Relaxed structures from a DFT study of the reaction PH3(g) → PH2* + H* (dissociative adsorption) at facing atoms of two dimer rows (bare Si and bare Si) on clean Si(001)-2×1

They can include metastable forms and reference structures, such as a clean host or a free molecule. Learned potentials proposed many of the starting structures, and made any amorphous part.

A slab (H35PSi112), relaxed in r2SCAN+rVV10 with the first 64 atoms held:
148
Lattice="15.3748 0 0 0 15.3748 0 0 0 25" pbc="T T F"
H 1.922 0.789 6
H 5.766 0.789 6
H 9.609 0.789 6
H 13.453 0.789 6
H 1.922 3.055 6
H 5.766 3.055 6
H 9.609 3.055 6
H 13.453 3.055 6
H 1.922 4.633 6
H 5.766 4.633 6
H 9.609 4.633 6
H 13.453 4.633 6
H 1.922 6.899 6
H 5.766 6.899 6
H 9.609 6.899 6
H 13.453 6.899 6
H 1.922 8.476 6
H 5.766 8.476 6
H 9.609 8.476 6
H 13.453 8.476 6
H 1.922 10.742 6
H 5.766 10.742 6
H 9.609 10.742 6
H 13.453 10.742 6
H 1.922 12.32 6
H 5.766 12.32 6
H 9.609 12.32 6
H 13.453 12.32 6
H 1.922 14.586 6
H 5.766 14.586 6
H 9.609 14.586 6
H 13.453 14.586 6
Si 1.922 1.922 6.968
Si 5.766 1.922 6.968
Si 9.609 1.922 6.968
Si 13.453 1.922 6.968
Si 1.922 5.766 6.968
Si 5.766 5.766 6.968
Si 9.609 5.766 6.968
Si 13.453 5.766 6.968
Si 1.922 9.609 6.968
Si 5.766 9.609 6.968
Si 9.609 9.609 6.968
Si 13.453 9.609 6.968
Si 1.922 13.453 6.968
Si 5.766 13.453 6.968
Si 9.609 13.453 6.968
Si 13.453 13.453 6.968
Si 0 1.922 8.327
Si 3.844 1.922 8.327
Si 7.687 1.922 8.327
Si 11.531 1.922 8.327
Si 0 5.766 8.327
Si 3.844 5.766 8.327
Si 7.687 5.766 8.327
Si 11.531 5.766 8.327
Si 0 9.609 8.327
Si 3.844 9.609 8.327
Si 7.687 9.609 8.327
Si 11.531 9.609 8.327
Si 0 13.453 8.327
Si 3.844 13.453 8.327
Si 7.687 13.453 8.327
Si 11.531 13.453 8.327
Si 3.86 0 9.691
Si 7.627 0 9.679
Si 11.551 0 9.688
Si 15.313 0 9.683
Si 3.895 3.843 9.683
Si 7.667 3.843 9.686
Si 11.582 3.842 9.686
Si 15.344 3.842 9.685
Si 3.874 7.687 9.679
Si 7.639 7.687 9.676
Si 11.563 7.687 9.679
Si 15.326 7.687 9.682
Si 3.895 11.532 9.683
Si 7.668 11.532 9.687
Si 11.581 11.533 9.687
Si 15.345 11.533 9.685
Si 1.888 0 10.95
Si 9.579 0 10.939
Si 1.935 3.838 10.942
Si 1.912 7.687 10.939
Si 9.596 7.687 10.93
Si 1.935 11.537 10.942
Si 9.629 3.842 10.955
Si 9.629 11.533 10.956
Si 5.745 0 11.142
Si 13.432 0 11.148
Si 5.786 3.84 11.136
Si 13.469 3.844 11.146
Si 5.756 7.687 11.13
Si 13.445 7.687 11.137
Si 5.785 11.534 11.137
Si 13.468 11.531 11.147
Si 1.928 1.921 12.279
Si 9.611 1.914 12.274
Si 1.982 5.763 12.26
Si 9.676 5.773 12.257
Si 1.982 9.611 12.26
Si 9.676 9.601 12.257
Si 1.928 13.453 12.28
Si 9.611 13.461 12.275
Si 5.739 5.766 12.535
Si 13.411 5.77 12.549
Si 5.739 9.609 12.536
Si 13.411 9.604 12.549
Si 5.78 1.921 12.551
Si 13.46 1.922 12.559
Si 5.78 13.453 12.551
Si 13.46 13.453 12.559
Si 7.802 5.776 13.721
Si 7.802 9.598 13.721
Si 0.114 1.809 13.825
Si 7.803 1.8 13.818
Si 3.756 2.026 13.803
Si 11.429 2.018 13.808
Si 0.094 5.762 13.762
Si 3.728 5.754 13.821
Si 11.4 5.81 13.839
Si 0.093 9.612 13.762
Si 3.728 9.621 13.821
Si 11.401 9.565 13.838
Si 3.756 13.349 13.804
Si 11.43 13.358 13.809
Si 0.113 13.565 13.825
Si 7.802 13.575 13.819
Si 2.876 0 14.54
Si 1.086 3.801 14.537
Si 8.744 3.805 14.53
Si 1.163 7.687 14.533
Si 1.085 11.573 14.537
Si 8.742 11.569 14.53
Si 10.533 0 14.552
Si 8.711 7.687 14.779
Si 3.294 3.871 15.232
Si 10.948 3.885 15.19
Si 3.365 7.687 15.183
Si 3.293 11.504 15.232
Si 10.947 11.49 15.189
Si 0.653 0 15.27
Si 8.308 0 15.293
Si 11.042 7.688 15.278
H 6.169 7.684 16.713
P 7.583 7.687 16.78
H 7.847 6.597 17.629
H 7.842 8.782 17.625

A slab (H37PSi112), relaxed in r2SCAN+rVV10 with the first 64 atoms held:
150
Lattice="15.3748 0 0 0 15.3748 0 0 0 25" pbc="T T F"
H 1.922 0.789 6
H 5.766 0.789 6
H 9.609 0.789 6
H 13.453 0.789 6
H 1.922 3.055 6
H 5.766 3.055 6
H 9.609 3.055 6
H 13.453 3.055 6
H 1.922 4.633 6
H 5.766 4.633 6
H 9.609 4.633 6
H 13.453 4.633 6
H 1.922 6.899 6
H 5.766 6.899 6
H 9.609 6.899 6
H 13.453 6.899 6
H 1.922 8.476 6
H 5.766 8.476 6
H 9.609 8.476 6
H 13.453 8.476 6
H 1.922 10.742 6
H 5.766 10.742 6
H 9.609 10.742 6
H 13.453 10.742 6
H 1.922 12.32 6
H 5.766 12.32 6
H 9.609 12.32 6
H 13.453 12.32 6
H 1.922 14.586 6
H 5.766 14.586 6
H 9.609 14.586 6
H 13.453 14.586 6
Si 1.922 1.922 6.968
Si 5.766 1.922 6.968
Si 9.609 1.922 6.968
Si 13.453 1.922 6.968
Si 1.922 5.766 6.968
Si 5.766 5.766 6.968
Si 9.609 5.766 6.968
Si 13.453 5.766 6.968
Si 1.922 9.609 6.968
Si 5.766 9.609 6.968
Si 9.609 9.609 6.968
Si 13.453 9.609 6.968
Si 1.922 13.453 6.968
Si 5.766 13.453 6.968
Si 9.609 13.453 6.968
Si 13.453 13.453 6.968
Si 0 1.922 8.327
Si 3.844 1.922 8.327
Si 7.687 1.922 8.327
Si 11.531 1.922 8.327
Si 0 5.766 8.327
Si 3.844 5.766 8.327
Si 7.687 5.766 8.327
Si 11.531 5.766 8.327
Si 0 9.609 8.327
Si 3.844 9.609 8.327
Si 7.687 9.609 8.327
Si 11.531 9.609 8.327
Si 0 13.453 8.327
Si 3.844 13.453 8.327
Si 7.687 13.453 8.327
Si 11.531 13.453 8.327
Si 3.86 0 9.69
Si 7.624 0 9.682
Si 11.546 0 9.688
Si 15.312 0 9.681
Si 3.898 3.843 9.687
Si 7.669 3.842 9.687
Si 11.584 3.843 9.685
Si 15.357 3.842 9.686
Si 3.872 7.687 9.679
Si 7.632 7.687 9.677
Si 11.558 7.687 9.678
Si 15.318 7.687 9.676
Si 3.897 11.532 9.687
Si 7.669 11.533 9.687
Si 11.584 11.532 9.685
Si 15.357 11.533 9.686
Si 1.888 0 10.945
Si 9.576 0 10.944
Si 1.902 7.687 10.924
Si 9.59 7.687 10.926
Si 1.943 3.847 10.956
Si 9.631 3.848 10.956
Si 1.943 11.528 10.956
Si 9.631 11.526 10.956
Si 5.741 0 11.147
Si 13.428 0 11.143
Si 5.79 3.837 11.138
Si 13.476 3.84 11.134
Si 5.751 7.687 11.136
Si 13.436 7.687 11.135
Si 5.789 11.537 11.138
Si 13.476 11.535 11.134
Si 1.921 1.919 12.278
Si 9.612 1.919 12.277
Si 1.952 5.78 12.258
Si 9.642 5.779 12.26
Si 1.952 9.595 12.258
Si 9.642 9.595 12.26
Si 1.921 13.455 12.279
Si 9.612 13.455 12.277
Si 5.755 5.76 12.537
Si 13.437 5.76 12.535
Si 5.755 9.615 12.537
Si 13.436 9.615 12.535
Si 5.773 1.92 12.559
Si 13.46 1.922 12.551
Si 5.774 13.454 12.559
Si 13.46 13.453 12.55
Si 0.106 1.806 13.82
Si 7.801 1.805 13.823
Si 3.742 2.019 13.81
Si 11.435 2.021 13.805
Si 3.727 5.716 13.786
Si 11.415 5.713 13.794
Si 0.106 5.806 13.753
Si 7.798 5.805 13.759
Si 0.105 9.568 13.753
Si 7.798 9.568 13.758
Si 3.727 9.66 13.786
Si 11.414 9.662 13.794
Si 3.743 13.356 13.81
Si 11.435 13.353 13.805
Si 0.105 13.568 13.82
Si 7.801 13.569 13.823
Si 1.035 3.815 14.536
Si 8.733 3.814 14.538
Si 1.034 11.559 14.536
Si 8.733 11.559 14.537
Si 2.844 0 14.552
Si 10.554 0 14.551
Si 0.797 7.687 15
Si 3.204 7.688 14.975
Si 8.482 7.687 15.011
Si 10.884 7.687 14.975
Si 3.249 3.866 15.222
Si 10.948 3.861 15.227
Si 3.248 11.51 15.222
Si 10.947 11.513 15.228
Si 0.616 0 15.285
Si 8.329 -0.001 15.28
H 0.239 7.687 16.383
H 7.916 7.687 16.389
H 11.395 7.688 16.378
P 4.207 7.689 17.008
H 3.407 6.647 17.549
H 3.405 8.729 17.549

A slab (H35PSi112), relaxed in r2SCAN+rVV10 with the first 64 atoms held:
148
Lattice="15.3748 0 0 0 15.3748 0 0 0 25" pbc="T T F"
H 1.922 0.789 6
H 5.766 0.789 6
H 9.609 0.789 6
H 13.453 0.789 6
H 1.922 3.055 6
H 5.766 3.055 6
H 9.609 3.055 6
H 13.453 3.055 6
H 1.922 4.633 6
H 5.766 4.633 6
H 9.609 4.633 6
H 13.453 4.633 6
H 1.922 6.899 6
H 5.766 6.899 6
H 9.609 6.899 6
H 13.453 6.899 6
H 1.922 8.476 6
H 5.766 8.476 6
H 9.609 8.476 6
H 13.453 8.476 6
H 1.922 10.742 6
H 5.766 10.742 6
H 9.609 10.742 6
H 13.453 10.742 6
H 1.922 12.32 6
H 5.766 12.32 6
H 9.609 12.32 6
H 13.453 12.32 6
H 1.922 14.586 6
H 5.766 14.586 6
H 9.609 14.586 6
H 13.453 14.586 6
Si 1.922 1.922 6.968
Si 5.766 1.922 6.968
Si 9.609 1.922 6.968
Si 13.453 1.922 6.968
Si 1.922 5.766 6.968
Si 5.766 5.766 6.968
Si 9.609 5.766 6.968
Si 13.453 5.766 6.968
Si 1.922 9.609 6.968
Si 5.766 9.609 6.968
Si 9.609 9.609 6.968
Si 13.453 9.609 6.968
Si 1.922 13.453 6.968
Si 5.766 13.453 6.968
Si 9.609 13.453 6.968
Si 13.453 13.453 6.968
Si 0 1.922 8.327
Si 3.844 1.922 8.327
Si 7.687 1.922 8.327
Si 11.531 1.922 8.327
Si 0 5.766 8.327
Si 3.844 5.766 8.327
Si 7.687 5.766 8.327
Si 11.531 5.766 8.327
Si 0 9.609 8.327
Si 3.844 9.609 8.327
Si 7.687 9.609 8.327
Si 11.531 9.609 8.327
Si 0 13.453 8.327
Si 3.844 13.453 8.327
Si 7.687 13.453 8.327
Si 11.531 13.453 8.327
Si 3.862 0 9.687
Si 7.624 0 9.681
Si 11.546 0 9.688
Si 15.313 0 9.681
Si 3.898 3.843 9.684
Si 7.669 3.842 9.685
Si 11.581 3.843 9.686
Si 15.357 3.842 9.686
Si 3.869 7.687 9.682
Si 7.635 7.687 9.681
Si 11.556 7.687 9.679
Si 15.319 7.687 9.678
Si 3.898 11.532 9.684
Si 7.67 11.533 9.685
Si 11.581 11.532 9.686
Si 15.357 11.532 9.686
Si 1.891 0 10.94
Si 9.575 0 10.942
Si 1.899 7.688 10.935
Si 9.594 7.687 10.937
Si 1.945 3.847 10.954
Si 9.628 3.847 10.96
Si 1.945 11.528 10.954
Si 9.629 11.529 10.96
Si 5.741 0 11.144
Si 13.428 0 11.142
Si 5.79 3.836 11.132
Si 13.476 3.835 11.132
Si 5.751 7.687 11.136
Si 13.435 7.687 11.133
Si 5.79 11.538 11.132
Si 13.475 11.539 11.133
Si 1.926 1.918 12.273
Si 9.608 1.917 12.276
Si 1.957 5.777 12.267
Si 9.639 5.778 12.272
Si 1.957 9.598 12.267
Si 9.638 9.596 12.271
Si 1.926 13.458 12.273
Si 9.608 13.458 12.277
Si 5.755 5.755 12.531
Si 13.435 5.757 12.529
Si 5.755 9.619 12.532
Si 13.435 9.617 12.529
Si 5.773 1.921 12.554
Si 13.46 1.919 12.552
Si 5.773 13.454 12.553
Si 13.46 13.455 12.552
Si 0.112 1.803 13.813
Si 7.796 1.8 13.82
Si 3.746 2.023 13.806
Si 11.431 2.017 13.802
Si 3.736 5.708 13.789
Si 11.424 5.696 13.796
Si 0.094 5.797 13.758
Si 7.79 5.801 13.76
Si 0.093 9.575 13.759
Si 7.79 9.574 13.76
Si 3.736 9.668 13.789
Si 11.424 9.678 13.796
Si 3.746 13.353 13.806
Si 11.432 13.358 13.804
Si 0.112 13.57 13.812
Si 7.796 13.574 13.82
Si 2.855 0.001 14.548
Si 10.541 0 14.546
Si 1.038 3.813 14.535
Si 8.722 3.809 14.53
Si 1.038 11.559 14.534
Si 8.721 11.565 14.531
Si 0.827 7.686 14.933
Si 10.86 7.687 14.895
Si 3.228 7.687 14.97
Si 8.478 7.687 15.004
Si 3.253 3.862 15.229
Si 10.934 3.85 15.228
Si 3.253 11.513 15.228
Si 10.933 11.524 15.227
Si 0.631 -0.001 15.276
Si 8.318 0 15.287
H 7.933 7.687 16.389
P 4.217 7.689 17.008
H 3.414 6.646 17.542
H 3.411 8.728 17.545
